Relaxed point defects in Cd3BeO4 (Pmn21)

Each is one defect in a periodic cell, named by the atoms that it adds and removes. Nearby atoms may have rearranged, and its site needn't be the most stable one. Unless it was free, the lattice is the bulk crystal's, which may come from another functional.

P in place of one O atom (Be8Cd24O31P, charge +2, atomic moments summing to 0.7 μB), loosely relaxed in r2SCAN:
64
Lattice="6.6661 5.8395 -5.4148 6.6661 -5.8395 -5.4148 -6.6661 5.8395 -5.4148" pbc="T T T"
Be 6.376 4.6 -13.813
O 5.222 3.954 -13.061
O 3.368 6.885 -12.457
Cd 8.494 3.725 -11.067
Cd 1.861 4.222 -11.102
Cd 6.676 0.916 -10.921
Be 3.318 0.992 -10.879
Be 10.046 0.931 -10.825
Cd 5.047 3.83 -10.821
Be 3.44 6.867 -10.811
Cd 1.741 9.651 -10.821
O 1.848 1.907 -10.707
Cd 0.084 6.664 -10.711
O 4.652 1.754 -10.29
O 3.515 5.308 -10.284
O 3.221 -0.521 -10.197
O 8.68 1.686 -10.241
O 2.021 7.559 -10.239
O 6.848 4.539 -9.861
O -0.103 10.469 -9.897
O 6.617 -0.949 -9.791
O 0.137 4.616 -9.734
Cd 1.039 2.653 -8.876
Cd -1.732 7.683 -8.271
Be 6.647 -0.992 -8.173
Cd 10.027 -0.801 -8.218
Be 6.686 4.603 -8.222
Cd 3.232 -1.297 -8.134
Cd 4.881 1.683 -8.131
Cd 8.217 1.815 -8.118
Cd -1.816 2.1 -8.104
Be 0.046 4.967 -8.075
Cd 3.375 4.966 -8.106
Cd 1.772 7.914 -8.021
O 8.075 -1.755 -7.766
O 5.272 3.836 -7.774
O 0.044 6.542 -7.732
O 5.341 -1.816 -7.583
O 0.849 -0.491 -7.588
O -1.347 4.14 -7.586
O 6.591 0.513 -7.487
O 8.019 3.917 -7.544
O 1.405 4.229 -7.453
P 1.271 0.925 -7.131
O -3.244 6.752 -7.075
O 2.841 0.918 -7.025
O 3.414 6.819 -7.015
Cd 6.591 -5.146 -5.585
Cd 4.883 3.779 -5.625
Cd 5.023 -1.912 -5.424
Cd -1.737 4.02 -5.4
Be 3.304 0.936 -5.256
Cd 1.649 3.88 -5.294
O 4.727 1.664 -5.082
O 3.315 -0.633 -4.884
O -1.884 1.868 -4.901
O 3.407 5.205 -4.937
O 4.795 -4.079 -4.836
Cd 0.037 0.828 -4.826
O 2.086 1.815 -4.621
Cd 3.226 -0.952 -2.718
Cd -1.68 1.945 -2.664
O -0.037 0.423 -2.383
Cd 1.654 1.919 -2.417

Li in place of one Be atom (Be7Cd24LiO32, charge +1), loosely relaxed in r2SCAN:
64
Lattice="6.6661 5.8395 -5.4148 6.6661 -5.8395 -5.4148 -6.6661 5.8395 -5.4148" pbc="T T T"
O 6.666 4.859 -15.166
Be 6.665 4.752 -13.546
O 5.277 3.933 -13.079
O 8.053 3.932 -13.077
O 3.347 6.78 -12.473
Be 3.368 1.071 -10.852
Be 9.964 1.071 -10.852
Cd 4.977 3.964 -10.895
Cd 8.352 3.964 -10.894
Be 3.346 6.866 -10.86
Cd 1.715 9.871 -10.79
Cd 1.715 3.994 -10.679
O 1.934 1.851 -10.357
O 1.951 7.707 -10.445
O 3.37 -0.478 -10.26
O 9.959 -0.478 -10.26
Cd 6.665 0.862 -10.342
O 4.727 1.853 -10.305
O 8.603 1.853 -10.306
O 3.348 5.326 -10.256
O 6.664 4.731 -9.766
O -0.002 5.271 -9.722
O 0.001 6.176 -8.492
Cd -1.669 7.702 -8.268
Cd 1.671 7.703 -8.269
Cd -1.617 1.697 -8.161
Cd 1.616 1.696 -8.161
Be 6.666 -1.062 -8.123
Cd 3.375 -0.955 -8.1
Cd 9.952 -0.956 -8.1
Cd 4.869 2.01 -8.084
Cd 8.463 2.01 -8.085
Be 6.666 4.805 -8.138
Cd 3.431 5.008 -8.083
Li -0.002 4.413 -7.993
O 6.666 0.616 -7.875
O -1.678 3.791 -7.638
O 1.681 3.793 -7.645
O 5.326 -1.774 -7.458
O 8.003 -1.776 -7.454
O 0 0.415 -7.454
O 5.328 4.051 -7.542
O 8.008 4.052 -7.546
O 3.319 0.94 -7.058
O -3.274 6.936 -7.064
O 3.274 6.935 -7.063
Cd 6.665 1.128 -5.744
Cd 6.665 -4.95 -5.476
Cd -1.753 3.89 -5.466
Cd 1.753 3.89 -5.473
Be 3.32 1.027 -5.445
Cd 4.949 4.031 -5.372
Cd 4.947 -1.844 -5.27
Cd -0.001 0.887 -5.274
O 4.714 1.867 -5.028
O 4.731 -3.987 -4.942
O 3.316 -0.514 -4.84
O -1.978 1.802 -4.834
O 1.975 1.804 -4.836
O 0.002 4.602 -4.364
Cd 3.241 -0.832 -2.667
Cd 1.648 1.967 -2.65
Cd -1.646 1.967 -2.649
O 0.001 0.566 -2.234

Li in place of one Be atom (Be19Cd60LiO80, charge -1), loosely relaxed in r2SCAN:
160
Lattice="-13.3321 0 0 -6.6661 -5.8395 10.8296 -6.6661 11.6789 5.4148" pbc="T T T"
Be -13.333 -1.047 2.668
Be -6.666 -1.034 2.672
Cd -9.991 -0.893 2.693
Cd -3.341 -0.892 2.693
Cd -14.982 1.857 2.68
Cd -11.681 1.854 2.68
Cd -8.315 1.905 2.698
Cd -5.016 1.905 2.699
Li -13.332 4.795 2.713
Be -6.666 4.795 2.671
Cd -9.952 5.018 2.698
Cd -3.374 5.016 2.698
O -13.333 0.507 3.228
O -6.666 0.533 3.218
O -8.028 4.011 3.214
O -5.301 4.012 3.211
O -6.665 6.364 3.217
O -14.947 3.913 3.266
O -11.713 3.913 3.258
O -13.331 6.596 3.318
O -9.975 1.002 3.758
O -3.355 1.002 3.759
O -16.691 6.939 3.764
O -9.969 6.941 3.764
Cd -15.031 -1.891 5.391
Cd -11.633 -1.892 5.39
Cd -8.367 -1.9 5.401
Cd -4.964 -1.901 5.399
Cd -13.333 0.877 5.409
Cd -6.666 0.871 5.408
Be -16.668 1.018 5.386
Be -9.998 1.018 5.385
Cd -15.047 3.94 5.417
Cd -11.617 3.941 5.409
Cd -8.378 3.935 5.389
Cd -4.953 3.936 5.386
Cd -6.666 6.682 5.408
Be -16.686 6.89 5.393
Be -9.979 6.89 5.393
Cd -18.298 9.783 5.39
Cd -15.021 9.76 5.38
Cd -11.642 9.76 5.379
Cd -8.366 9.782 5.392
Cd -13.332 6.72 5.463
O -18.045 1.818 5.913
O -15.286 1.794 5.928
O -11.38 1.796 5.927
O -8.621 1.817 5.913
O -18.076 7.668 5.918
O -8.589 7.667 5.919
O -16.654 11.138 5.925
O -10.009 11.138 5.924
O -16.665 -0.543 5.952
O -9.999 -0.542 5.951
O -16.688 5.33 5.96
O -9.977 5.33 5.957
O -15.317 7.672 5.953
O -11.347 7.672 5.954
O -6.664 -1.057 6.44
O -13.331 -1.059 6.455
O -13.33 4.772 6.468
O -6.665 4.762 6.454
O -19.997 10.619 6.452
O -13.331 10.608 6.457
Cd -18.369 -3.931 8.11
Cd -14.968 -3.927 8.099
Cd -11.696 -3.928 8.099
Cd -8.295 -3.932 8.108
Be -13.333 -1.036 8.085
Be -6.667 -1.032 8.072
Cd -16.663 -0.858 8.137
Cd -10.004 -0.857 8.136
Cd -18.364 1.906 8.101
Cd -14.953 1.903 8.101
Cd -11.71 1.904 8.1
Cd -8.301 1.906 8.1
Be -19.999 4.797 8.083
Be -13.332 4.802 8.094
Cd -16.669 4.977 8.134
Cd -9.997 4.977 8.132
Cd -18.368 7.732 8.101
Cd -14.964 7.741 8.123
Cd -11.699 7.741 8.125
Cd -8.295 7.732 8.101
O -18.608 -1.816 8.588
O -14.714 -1.815 8.624
O -11.952 -1.817 8.623
O -8.059 -1.816 8.585
O -13.331 0.524 8.649
O -6.667 0.54 8.606
O -18.616 4.02 8.624
O -14.716 4.022 8.625
O -11.948 4.021 8.626
O -8.049 4.021 8.624
O -19.998 6.359 8.646
O -21.381 9.849 8.618
O -18.616 9.848 8.617
O -14.707 9.855 8.629
O -11.957 9.855 8.627
O -13.332 6.364 8.654
O -16.662 -4.772 9.158
O -10.001 -4.771 9.159
O -16.658 1.076 9.156
O -10.007 1.076 9.156
O -16.671 6.903 9.171
O -9.993 6.902 9.171
Cd -19.999 -4.962 10.836
Cd -13.333 -4.984 10.836
Be -16.66 -4.815 10.788
Be -10.007 -4.815 10.788
Cd -18.263 -1.917 10.806
Cd -15.033 -1.916 10.811
Cd -11.633 -1.916 10.81
Cd -8.403 -1.918 10.802
Cd -20 0.873 10.824
Cd -13.333 0.85 10.831
Be -16.656 1.048 10.784
Be -10.011 1.048 10.785
Cd -21.694 3.948 10.811
Cd -18.301 3.949 10.81
Cd -15.034 3.947 10.81
Cd -11.628 3.947 10.809
Cd -19.999 6.718 10.828
Cd -13.332 6.71 10.842
Be -16.667 6.879 10.797
Be -9.998 6.879 10.798
O -18.042 -4.045 11.312
O -15.281 -4.029 11.33
O -11.385 -4.029 11.331
O -8.625 -4.045 11.313
O -16.638 -0.513 11.331
O -10.027 -0.514 11.331
O -21.965 1.834 11.317
O -18.035 1.834 11.315
O -15.271 1.829 11.321
O -11.396 1.829 11.321
O -16.664 5.316 11.348
O -9.998 5.316 11.349
O -21.948 7.666 11.326
O -18.049 7.666 11.327
O -15.283 7.656 11.33
O -11.382 7.656 11.332
O -20 -1.079 11.687
O -13.332 -1.071 11.87
O -19.997 4.795 11.869
O -13.331 4.78 11.87
Cd -21.661 1.937 13.506
Cd -18.332 1.936 13.505
Cd -14.946 1.917 13.505
Cd -11.713 1.915 13.506
Be -19.998 4.833 13.5
Be -13.332 4.812 13.5
Cd -23.342 4.985 13.536
Cd -16.655 4.986 13.536
O -14.712 4.031 14.034
O -11.953 4.029 14.032
O -21.39 4.073 14.032
O -18.607 4.072 14.031
O -19.998 6.397 14.055
O -13.332 6.372 14.056

Ge in place of one O atom (Be8Cd24GeO31, charge -2), loosely relaxed in r2SCAN:
64
Lattice="6.6661 5.8395 -5.4148 6.6661 -5.8395 -5.4148 -6.6661 5.8395 -5.4148" pbc="T T T"
O 6.627 4.99 -15.237
Be 6.561 4.715 -13.555
Cd 3.404 5.031 -13.481
O 5.254 3.849 -13.153
O 8.044 4.009 -13.184
O 3.296 6.982 -12.551
Be 3.317 1.102 -11.051
O 1.804 1.886 -11.088
Cd 8.357 3.936 -10.991
Be 9.971 1.143 -10.858
Cd 4.951 4.03 -10.949
Cd 0.084 6.51 -10.863
Be 3.311 6.918 -10.936
Cd 1.601 9.804 -10.905
Cd 6.548 1.015 -10.835
Cd 1.472 4.061 -10.829
O 8.549 1.839 -10.405
O 4.572 1.929 -10.355
O 3.289 5.356 -10.403
O 1.924 7.694 -10.374
O 10.059 -0.412 -10.288
O 3.106 -0.337 -10.145
O 6.695 4.779 -9.894
O 6.426 -0.928 -9.849
Cd 1.336 0.884 -9.084
Be 6.717 4.856 -8.268
Cd -1.429 7.585 -8.272
Be 6.599 -0.91 -8.225
Cd 5.025 2.028 -8.185
Cd 8.291 1.991 -8.205
Cd 1.671 7.688 -8.176
Cd -1.541 1.909 -8.078
Cd 3.513 5.056 -8.131
Cd 3.386 -0.732 -7.861
Ge 2.103 2.943 -7.904
O 8.035 -1.675 -7.829
O 6.62 0.645 -7.684
O -1.655 4.073 -7.677
O 8.097 4.129 -7.688
O 5.296 -1.714 -7.592
O 5.477 4.078 -7.584
O 0.15 6.121 -7.553
Be -0.221 4.623 -7.497
O -0.169 0.338 -7.446
O -3.049 6.706 -7.19
O 3.142 1.492 -7.074
O 3.443 6.992 -7.094
O 0.664 3.475 -6.879
Cd 6.219 -4.937 -5.82
Be 3.366 1.167 -5.469
Cd 0.133 1.01 -5.373
Cd 4.935 3.933 -5.436
Cd -1.99 4.057 -5.428
Cd 5.337 -1.759 -5.306
O 3.426 -0.499 -5.283
O 4.83 1.79 -5.025
O -1.961 1.887 -5.042
Cd 1.696 4.04 -4.981
O 4.611 -3.816 -4.849
O 2.087 1.849 -4.702
Cd 3.212 -0.808 -3.081
Cd -1.659 2.112 -2.9
O -0.04 0.633 -2.5
Cd 1.774 1.954 -2.515

Ge in place of one O atom (Be8Cd24GeO31), loosely relaxed in r2SCAN:
64
Lattice="6.6661 5.8395 -5.4148 6.6661 -5.8395 -5.4148 -6.6661 5.8395 -5.4148" pbc="T T T"
O 6.655 4.963 -15.255
Be 6.57 4.711 -13.586
Cd 3.4 5.081 -13.473
O 5.256 3.869 -13.185
O 8.042 4.003 -13.168
O 3.31 7.038 -12.563
Be 3.338 1.067 -11.016
Cd 8.302 3.917 -10.963
Cd 4.937 3.963 -10.983
Be 3.304 6.935 -10.959
Be 9.96 1.14 -10.868
O 1.805 1.834 -10.945
Cd 0.067 6.517 -10.864
Cd 1.632 9.814 -10.936
Cd 6.567 0.928 -10.824
Cd 1.479 4.051 -10.803
O 3.299 5.346 -10.48
O 8.527 1.824 -10.418
O 4.613 1.879 -10.367
O 1.907 7.698 -10.387
O 10.04 -0.429 -10.293
O 3.148 -0.377 -10.091
O 6.635 4.767 -9.88
O 6.437 -1.003 -9.813
Cd 1.43 0.833 -9.006
Be 6.718 4.819 -8.251
Cd 3.721 5.187 -8.267
Cd -1.525 7.602 -8.307
Be 6.63 -0.926 -8.186
Cd 5.002 1.953 -8.178
Cd 8.289 1.996 -8.214
Cd 1.692 7.684 -8.187
Cd -1.527 1.939 -8.081
Ge 2.164 3.128 -7.944
O 8.067 -1.7 -7.767
Cd 3.408 -0.842 -7.827
O 6.642 0.638 -7.686
O -1.64 4.118 -7.696
O 8.114 4.135 -7.716
O 5.478 3.997 -7.569
O 0.101 6.211 -7.598
O 5.348 -1.708 -7.51
O -0.111 0.381 -7.492
Be -0.224 4.707 -7.549
O 2.986 1.585 -7.169
O -3.12 6.712 -7.18
O 3.456 7.023 -7.1
O 0.727 3.58 -6.948
Cd 6.235 -4.923 -5.734
Be 3.296 1.176 -5.478
Cd -1.973 4.034 -5.452
O 3.375 -0.497 -5.377
Cd 0.101 0.971 -5.372
Cd 4.936 3.952 -5.429
Cd 5.312 -1.757 -5.246
O 4.772 1.791 -5.086
O -1.962 1.874 -5.01
Cd 1.702 3.993 -4.936
O 4.588 -3.812 -4.834
O 2.044 1.811 -4.673
Cd 3.214 -0.78 -3.129
Cd -1.616 2.15 -2.878
Cd 1.712 1.928 -2.454
O -0.089 0.598 -2.428

Ge in place of one O atom (Be8Cd24GeO31, charge +2), loosely relaxed in r2SCAN:
64
Lattice="6.6661 5.8395 -5.4148 6.6661 -5.8395 -5.4148 -6.6661 5.8395 -5.4148" pbc="T T T"
O 6.588 4.851 -15.266
Be 6.473 4.62 -13.555
O 5.171 3.787 -13.178
O 8.008 4.008 -13.155
O 3.32 6.963 -12.575
Cd 12.554 0.655 -11.197
Cd 4.879 3.984 -10.977
Be 3.294 6.951 -10.967
Cd 1.633 9.819 -10.977
Cd 6.708 0.828 -10.862
Be 9.93 1.171 -10.883
Cd 8.239 3.945 -10.934
Cd 1.46 4.231 -10.859
Be 3.47 1.16 -10.773
O 4.855 1.857 -10.363
O 8.549 1.859 -10.421
O 3.303 5.395 -10.399
O 1.875 7.717 -10.424
O 3.127 -0.327 -10.065
O 2.24 2.317 -9.864
O 6.575 4.807 -9.843
Cd 1.278 0.601 -8.979
Be 6.674 -0.952 -8.206
Cd 10.039 -0.771 -8.185
Cd 5.156 2.027 -8.181
Cd 8.34 1.997 -8.21
Be 6.744 4.848 -8.22
Cd 3.778 5.227 -8.221
Cd 1.712 7.719 -8.226
Ge 2.469 3.025 -8.138
Cd -1.605 7.502 -8.138
Cd -1.556 2.015 -8.02
Cd 3.42 -0.834 -7.806
Be -0.163 4.664 -7.773
O 8.081 -1.694 -7.697
O 6.691 0.619 -7.706
O 8.154 4.14 -7.745
O -1.646 4.214 -7.684
O 0.158 6.184 -7.678
O 5.356 -1.704 -7.535
O -0.255 0.307 -7.513
O 0.797 3.409 -7.508
O 5.537 4.063 -7.447
O 3.039 1.459 -7.279
O 3.495 7.069 -7.114
O -3.378 6.916 -6.956
Cd 6.659 0.732 -5.456
Be 3.249 1.117 -5.522
Cd 0.028 0.954 -5.426
Cd 4.857 3.779 -5.353
Cd -1.968 4.119 -5.45
Cd 5.268 -1.775 -5.271
O 3.321 -0.529 -5.316
Cd 1.67 3.944 -5.33
O -1.989 1.946 -5.057
O 4.696 1.69 -4.965
O 3.34 5.374 -5.005
O 4.576 -3.829 -4.785
O 1.974 1.828 -4.808
O -0.127 4.734 -4.432
Cd 3.207 -0.64 -3.045
Cd -1.575 2.178 -2.941
Cd 1.647 2.029 -2.598
O -0.028 0.635 -2.355

Ge in place of one O atom (Be8Cd24GeO31, charge +4), loosely relaxed in r2SCAN:
64
Lattice="6.6661 5.8395 -5.4148 6.6661 -5.8395 -5.4148 -6.6661 5.8395 -5.4148" pbc="T T T"
O 6.724 4.92 -15.19
Be 6.682 4.318 -13.751
O 5.298 3.906 -13.198
O 8.076 4.011 -13.109
O 3.412 6.875 -12.485
Cd 4.865 3.971 -11.051
Be 3.227 1.067 -10.972
Cd 8.353 3.814 -10.9
Be 3.331 6.935 -10.867
Cd 1.759 9.782 -10.892
Be 10.081 1.107 -10.79
O 1.7 1.778 -10.731
Cd 1.746 3.945 -10.738
Cd 6.442 1.103 -10.55
O 10.143 -0.476 -10.332
O 8.592 1.717 -10.335
O 4.457 1.953 -10.317
O 3.356 5.365 -10.261
O 1.93 7.682 -10.346
O 3.212 -0.407 -10.109
O 6.676 -0.994 -9.817
O 6.592 4.47 -9.814
O 0.11 4.892 -9.627
Cd 1.46 0.714 -8.891
Be 6.733 -0.936 -8.181
Cd 9.967 -0.829 -8.199
Be 6.715 4.684 -8.192
Be -0.342 5.042 -8.169
Cd 3.818 5.173 -8.187
Cd 1.707 7.633 -8.177
Cd 8.386 1.904 -8.13
Cd 4.933 2.019 -8.145
Cd -1.562 7.571 -8.098
Cd -1.576 2.006 -8.009
Cd 3.49 -0.915 -7.895
O 6.608 0.659 -7.727
O 8.082 4.019 -7.63
O -1.492 4.169 -7.609
O 5.419 -1.712 -7.501
O 8.076 -1.681 -7.539
O 5.423 4.004 -7.409
O 0.172 6.264 -7.322
O -3.308 6.812 -7.157
O 3.138 1.264 -7.082
O 0.391 1.438 -7.122
O 3.441 6.974 -7.034
Ge 1.804 2.425 -6.515
Cd 1.612 4.872 -5.886
Cd 6.33 -5.071 -5.819
Cd 6.742 0.83 -5.556
Be 3.432 0.893 -5.354
Cd -1.749 4.085 -5.412
Cd 5.177 -1.946 -5.311
Cd 4.935 3.805 -5.262
O 3.389 -0.672 -5.124
Cd -0.162 0.716 -5.013
O 1.997 1.666 -4.856
O 4.777 1.666 -4.874
O -2 1.935 -4.918
O 4.75 -3.987 -4.772
Cd 3.216 -0.857 -2.901
Cd -1.653 2.148 -2.779
O -0.037 0.55 -2.554
Cd 1.658 2.063 -2.618

Ge in place of one O atom (Be8Cd24GeO31, charge -1, atomic moments summing to 0.7 μB), loosely relaxed in r2SCAN:
64
Lattice="6.6661 5.8395 -5.4148 6.6661 -5.8395 -5.4148 -6.6661 5.8395 -5.4148" pbc="T T T"
O 6.647 4.968 -15.248
Be 6.577 4.72 -13.573
Cd 3.401 5.039 -13.489
O 5.262 3.875 -13.159
O 8.045 4.006 -13.171
O 3.302 6.983 -12.552
Be 3.333 1.092 -11.04
O 1.806 1.868 -11.012
Cd 8.34 3.924 -10.971
Cd 4.943 4.008 -10.958
Be 9.963 1.14 -10.858
Cd 0.066 6.507 -10.856
Be 3.304 6.918 -10.94
Cd 1.627 9.804 -10.922
Cd 6.556 0.979 -10.836
Cd 1.464 4.06 -10.822
O 8.538 1.827 -10.399
O 4.596 1.911 -10.361
O 3.285 5.345 -10.418
O 1.912 7.692 -10.384
O 10.053 -0.427 -10.301
O 3.132 -0.349 -10.132
O 6.674 4.782 -9.889
O 6.437 -0.958 -9.835
Cd 1.394 0.86 -9.062
Be 6.713 4.839 -8.26
Cd -1.47 7.61 -8.293
Be 6.611 -0.919 -8.208
Cd 5.013 1.986 -8.184
Cd 8.294 1.989 -8.198
Cd 3.602 5.121 -8.186
Cd 1.674 7.69 -8.187
Cd -1.545 1.925 -8.073
Ge 2.149 3.034 -7.901
O 8.046 -1.688 -7.799
Cd 3.394 -0.781 -7.845
O 6.628 0.639 -7.68
O -1.654 4.094 -7.677
O 8.1 4.126 -7.701
O 5.314 -1.714 -7.562
O 5.467 4.038 -7.59
O 0.122 6.166 -7.581
O -0.113 0.379 -7.491
Be -0.226 4.662 -7.529
O -3.084 6.731 -7.193
O 3.073 1.519 -7.113
O 3.44 7.012 -7.091
O 0.693 3.521 -6.926
Cd 6.22 -4.931 -5.772
Be 3.331 1.168 -5.48
Cd 0.122 0.995 -5.383
Cd 4.943 3.935 -5.439
Cd -1.976 4.039 -5.43
Cd 5.325 -1.758 -5.279
O 3.404 -0.498 -5.313
O 4.803 1.792 -5.056
O -1.962 1.873 -5.03
Cd 1.698 4.016 -4.969
O 4.595 -3.817 -4.837
O 2.063 1.835 -4.693
Cd 3.212 -0.79 -3.092
Cd -1.641 2.125 -2.89
O -0.065 0.612 -2.455
Cd 1.735 1.943 -2.49

Ge in place of one O atom (Be8Cd24GeO31, charge +1, atomic moments summing to 0.7 μB), relaxed in r2SCAN:
64
Lattice="6.6661 5.8395 -5.4148 6.6661 -5.8395 -5.4148 -6.6661 5.8395 -5.4148" pbc="T T T"
O 6.652 4.957 -15.258
Be 6.568 4.71 -13.586
Cd 3.401 5.08 -13.495
O 5.253 3.871 -13.182
O 8.043 4.01 -13.162
O 3.312 7.023 -12.561
Be 3.335 1.07 -10.997
Cd 8.292 3.92 -10.953
Cd 4.919 3.959 -10.985
Be 3.297 6.941 -10.956
Be 9.961 1.137 -10.877
O 1.797 1.857 -10.891
Cd 0.055 6.526 -10.866
Cd 1.63 9.816 -10.94
Cd 6.577 0.916 -10.829
Cd 1.482 4.076 -10.828
O 3.293 5.352 -10.459
O 8.529 1.826 -10.427
O 4.624 1.874 -10.37
O 1.898 7.703 -10.388
O 10.033 -0.44 -10.314
O 3.146 -0.381 -10.087
O 6.618 4.769 -9.882
O 6.439 -1.011 -9.811
Cd 1.427 0.821 -8.99
Be 6.719 4.814 -8.25
Cd 3.783 5.224 -8.285
Cd -1.552 7.602 -8.288
Be 6.632 -0.929 -8.185
Cd 5.02 1.948 -8.187
Cd 8.296 1.982 -8.219
Cd 1.695 7.696 -8.189
Cd -1.536 1.948 -8.067
Ge 2.234 3.12 -7.932
O 8.071 -1.705 -7.766
Cd 3.411 -0.849 -7.82
O 6.648 0.633 -7.683
O -1.63 4.127 -7.701
O 8.112 4.12 -7.721
O 5.475 3.993 -7.562
Be -0.211 4.718 -7.585
O 0.099 6.229 -7.616
O 5.348 -1.707 -7.498
O -0.11 0.391 -7.504
O 2.998 1.557 -7.172
O -3.156 6.722 -7.164
O 3.463 7.025 -7.11
O 0.757 3.584 -7.014
Cd 6.218 -4.937 -5.731
Be 3.29 1.164 -5.47
Cd -1.968 4.044 -5.458
O 3.363 -0.504 -5.359
Cd 0.093 0.97 -5.375
Cd 4.93 3.936 -5.42
Cd 5.296 -1.754 -5.237
O 4.766 1.783 -5.07
O -1.968 1.883 -5.009
Cd 1.69 3.981 -4.955
O 4.594 -3.817 -4.828
O 2.032 1.807 -4.678
Cd 3.21 -0.778 -3.115
Cd -1.598 2.165 -2.881
Cd 1.699 1.933 -2.452
O -0.087 0.593 -2.417

Ge in place of one O atom (Be8Cd24GeO31, charge +3, atomic moments summing to 0.6 μB), loosely relaxed in r2SCAN:
64
Lattice="6.6661 5.8395 -5.4148 6.6661 -5.8395 -5.4148 -6.6661 5.8395 -5.4148" pbc="T T T"
O 6.584 4.835 -15.262
Be 6.481 4.621 -13.552
O 5.166 3.804 -13.166
O 8.012 4.014 -13.151
O 3.303 6.941 -12.562
Cd 12.551 0.62 -11.206
Cd 4.886 3.989 -10.97
Be 3.297 6.956 -10.956
Cd 1.632 9.816 -10.966
Cd 6.716 0.835 -10.88
Be 9.936 1.165 -10.88
Cd 8.224 3.946 -10.936
Cd 1.546 4.215 -10.929
Be 3.467 1.153 -10.781
O 4.854 1.849 -10.378
O 8.554 1.856 -10.428
O 3.301 5.406 -10.366
O 1.888 7.711 -10.398
O 3.126 -0.324 -10.069
O 2.223 2.329 -9.868
O 6.574 4.807 -9.833
Cd 1.252 0.622 -9.01
Be 6.665 -0.942 -8.198
Cd 10.045 -0.773 -8.206
Cd 5.168 2.023 -8.204
Cd 8.357 2.002 -8.227
Be 6.739 4.845 -8.215
Cd 3.788 5.238 -8.197
Cd 1.724 7.729 -8.196
Ge 2.481 3.034 -8.133
Cd -1.618 7.523 -8.118
Cd -1.556 1.993 -7.983
Cd 3.409 -0.823 -7.825
Be -0.155 4.668 -7.766
O 8.066 -1.706 -7.698
O 6.705 0.616 -7.683
O 8.14 4.133 -7.731
O -1.634 4.2 -7.734
O 0.148 6.189 -7.721
O 5.357 -1.687 -7.497
O -0.232 0.311 -7.512
O 0.82 3.436 -7.5
O 5.525 4.05 -7.438
O 3.056 1.463 -7.28
O 3.52 7.088 -7.101
O -3.392 6.919 -6.956
Cd 6.682 0.825 -5.489
Be 3.256 1.11 -5.526
Cd -1.967 4.124 -5.474
Cd 0.036 0.948 -5.424
Cd 5.146 -1.829 -5.293
O 3.308 -0.528 -5.294
Cd 4.85 3.755 -5.348
Cd 1.654 3.947 -5.328
O -1.983 1.958 -5.067
O 4.71 1.657 -4.95
O 3.339 5.361 -5.016
O 4.596 -3.872 -4.752
O 1.983 1.834 -4.82
O -0.145 4.751 -4.421
Cd 3.19 -0.643 -3.016
Cd -1.571 2.2 -2.952
Cd 1.635 2.008 -2.62
O -0.05 0.633 -2.363

Cu in place of one Cd atom (Be8Cd23CuO32, charge -1), relaxed in r2SCAN:
64
Lattice="6.6661 5.8395 -5.4148 6.6661 -5.8395 -5.4148 -6.6661 5.8395 -5.4148" pbc="T T T"
O 6.664 4.973 -15.174
Be 6.665 4.846 -13.552
Cd 3.316 4.973 -13.516
O 5.284 4.019 -13.055
O 8.046 4.019 -13.055
O 3.383 6.925 -12.504
Be 3.335 1.017 -10.884
Be 9.997 1.016 -10.887
Cd 4.972 3.961 -10.857
Cd 8.357 3.962 -10.857
Be 3.329 6.897 -10.867
Cu 0 0.858 -10.779
Cd 6.664 0.871 -10.821
Cd 1.683 3.875 -10.844
Cd 1.642 9.888 -10.832
O 1.89 1.741 -10.435
O 1.929 7.71 -10.379
O 3.371 -0.535 -10.295
O 9.957 -0.535 -10.296
O 4.701 1.84 -10.321
O 8.627 1.841 -10.323
O 3.296 5.31 -10.335
O 6.664 -1.074 -9.813
O -0.002 4.785 -9.8
O 6.665 4.796 -9.757
Cd -1.583 1.836 -8.26
Cd 1.581 1.835 -8.26
Be 6.664 -1.047 -8.178
Be -0.001 4.776 -8.165
Cd -1.617 7.741 -8.188
Cd 1.615 7.741 -8.187
Cd 3.348 -0.867 -8.103
Cd 5.013 1.906 -8.124
Cd 8.318 1.906 -8.125
Be 6.664 4.809 -8.117
Cd 3.316 4.943 -8.144
O 5.285 -1.825 -7.625
O 8.044 -1.825 -7.627
O 6.665 0.529 -7.634
O -1.379 3.964 -7.647
O 1.377 3.964 -7.648
O 5.274 4.017 -7.615
O 8.057 4.017 -7.616
O -0.001 6.345 -7.599
O -0.001 0.518 -7.482
O 3.281 1.084 -7.09
O -3.274 6.865 -7.099
O 3.274 6.865 -7.099
Be 3.335 1.058 -5.453
Cd -1.708 3.892 -5.451
Cd 1.703 3.893 -5.453
Cd 4.98 -1.964 -5.428
Cd 6.666 0.862 -5.44
Cd 5.021 4.049 -5.417
Cd -0.001 0.919 -5.333
O 4.774 -4.1 -5.019
O 4.734 1.87 -4.966
O 3.367 -0.529 -4.92
O -1.977 1.808 -4.827
O 1.974 1.809 -4.829
Cd 3.349 -0.895 -2.728
Cd -1.605 1.856 -2.614
Cd 1.604 1.856 -2.614
O -0.001 0.499 -2.059
